Relaxed surfaces of YCa3O4 (C2/m)

Miller indices refer to the conventional cell with roughly a = 11.2 Å, b = 3.4 Å, c = 5.9 Å, beta = 100.0°. A slab's termination, or an adsorbate's site, needn't be the most stable one. Unless it was free, the lattice is the bulk crystal's, which may come from another functional.

A (31-1) slab (15 Ca, 20 O and 5 Y atoms), relaxed in r2SCAN:
40
Lattice="6.7734 0 0 -3.3679 6.7639 0 0 0 24.9528" pbc="T T F"
Ca 1.711 1.674 7.574
Ca 5.076 1.713 7.57
Ca -1.679 5.065 7.556
Y 1.692 5.052 7.628
O 0.078 3.444 7.763
O 3.33 3.419 7.773
O 0.082 6.706 7.762
O 3.354 6.72 7.829
O 5.129 1.658 10.044
O 1.743 5.102 9.972
Y 0.007 0 10.077
Ca 3.381 0.001 10.065
O 1.658 1.65 10.087
Ca -0.011 3.4 10.067
Ca 3.406 3.352 10.075
O -1.727 5.107 10.068
O 0.018 0.016 12.444
O 3.341 0.025 12.481
Y 1.69 1.688 12.476
Ca 5.077 1.688 12.476
O 0.04 3.351 12.471
O 3.363 3.36 12.509
Ca -1.678 5.052 12.483
Ca 1.691 5.088 12.47
Ca 6.748 0.024 14.878
O 1.723 1.726 14.866
O 5.025 1.718 14.909
Ca 0 3.375 14.888
Y 3.374 3.376 14.876
O 1.74 5.033 14.885
Ca 0.024 6.741 14.886
O -1.73 5.038 14.981
O 3.432 3.42 17.124
O -0.069 3.434 17.191
O -3.317 6.722 17.18
O -0.065 6.697 17.19
Y -1.679 5.088 17.325
Ca 1.669 1.702 17.379
Ca 5.078 1.663 17.383
Ca 1.691 5.075 17.397

A (101) slab (15 Ca, 20 O and 5 Y atoms), relaxed in r2SCAN:
40
Lattice="3.3837 0 0 0 13.5772 0 0 0 24.9565" pbc="T T F"
Ca 1.692 5.129 7.546
Ca 1.692 1.717 7.552
Ca 1.692 8.466 7.606
Y 1.692 11.898 7.676
O 0 3.391 7.838
O 0 6.824 7.765
O 0 10.31 7.787
O 0 13.488 7.799
Ca 0 6.785 10.049
O 1.692 11.9 9.986
Ca 0 0.032 10.106
O 1.692 1.767 10.058
Y 0 3.408 10.063
O 1.692 5.033 10.064
O 1.692 8.491 10.126
Ca 0 10.178 10.086
O 0 3.407 12.431
Ca 1.692 1.702 12.478
Ca 1.692 5.109 12.497
O 0 6.838 12.476
Y 1.692 8.49 12.478
O 0 10.143 12.481
Ca 1.692 11.871 12.46
O 0 13.574 12.526
O 1.692 8.49 14.831
O 1.692 1.637 14.899
Ca 0 3.372 14.851
Ca 0 6.803 14.87
Ca 0 10.196 14.907
O 1.692 11.948 14.892
Y 0 13.573 14.894
O 1.692 5.081 14.97
O 0 0.012 17.118
O 0 3.493 17.158
O 0 6.671 17.169
O 0 10.157 17.192
Y 1.692 5.083 17.281
Ca 1.692 1.687 17.404
Ca 1.692 8.515 17.351
Ca 1.692 11.852 17.41

A (001) slab (18 Ca, 24 O and 6 Y atoms), relaxed in r2SCAN:
48
Lattice="5.8693 0 0 1.9508 6.4802 0 0 0 32.6196" pbc="T T F"
Ca 6.323 1.627 7.233
Ca 5.589 5.446 7.491
O 5.672 3.431 8.432
O 4.872 0.484 8.486
Ca 3.644 2.436 8.945
O 1.731 1.368 9.973
O 2.682 4.366 10.047
Y 1.966 6.449 10.326
Y 6.654 3.323 10.396
O 4.864 2.059 11.241
O 5.945 5.311 11.339
Ca 2.908 0.878 11.884
Ca 3.855 4.143 11.952
O 1.905 2.949 12.719
O 2.912 6.204 12.656
Ca 5.849 1.767 13.371
Ca 6.838 5.016 13.4
O 3.911 0.592 14.21
O 4.882 3.829 14.21
Ca 2.887 2.657 14.838
Ca 3.873 5.909 14.837
O 0.902 1.491 15.612
O 1.883 4.738 15.619
Y 4.865 0.302 16.31
Y 5.841 3.542 16.31
O 3.929 2.347 17
O 4.91 5.593 17.007
Ca 1.939 1.176 17.782
Ca 2.925 4.427 17.782
O 5.82 0.012 18.409
O 6.8 3.256 18.41
Ca 4.844 2.069 19.22
Ca 5.833 5.317 19.248
O 3.908 4.135 19.9
O 2.901 0.881 19.963
Ca 1.958 2.942 20.668
Ca 2.905 6.207 20.735
O 5.736 1.774 21.28
O 6.817 5.026 21.378
Y 5.028 3.762 22.224
Y 3.846 0.635 22.293
O 3.13 2.719 22.573
O 4.081 5.716 22.646
Ca 2.169 4.649 23.675
O 4.859 0.12 24.133
O 6.01 3.653 24.187
Ca 6.093 1.639 25.129
Ca 5.358 5.457 25.387

A (100) slab (9 Ca, 12 O and 3 Y atoms), relaxed in r2SCAN:
24
Lattice="3.3837 0 0 0 5.8676 0 0 0 31.9312" pbc="T T F"
Ca 0 5.622 7.668
O 1.692 0.734 9.106
O 0 4.081 9.335
Ca 0 1.971 10.18
Y 1.692 4.861 10.479
O 1.692 2.936 11.781
O 0 5.838 11.823
Ca 1.692 1.002 13.165
Ca 0 3.873 13.231
O 0 1.91 14.599
O 1.692 4.909 14.603
Y 0 0 15.966
Ca 1.692 2.934 15.966
O 1.692 0.958 17.328
O 0 3.958 17.332
Ca 0 1.994 18.7
Ca 1.692 4.865 18.766
O 0 0.03 20.108
O 1.692 2.932 20.151
Y 1.692 1.006 21.452
Ca 0 3.897 21.751
O 0 1.787 22.597
O 1.692 5.134 22.825
Ca 0 0.245 24.263
